Relaxed crystal structures

BaGa2Se4 (P4/nbm), relaxed in PBE:
{"group": "P4/nbm", "origin": 1, "cell": {"a": 8.131, "c": 6.342}, "sites": [["Ba", "2a", 0, 0, 0], ["Ga", "2c", 0, 0.5, 0], ["Ga", "2d", 0, 0.5, 0.5], ["Se", "8m", 0.1627, 0.6627, 0.2491]]}
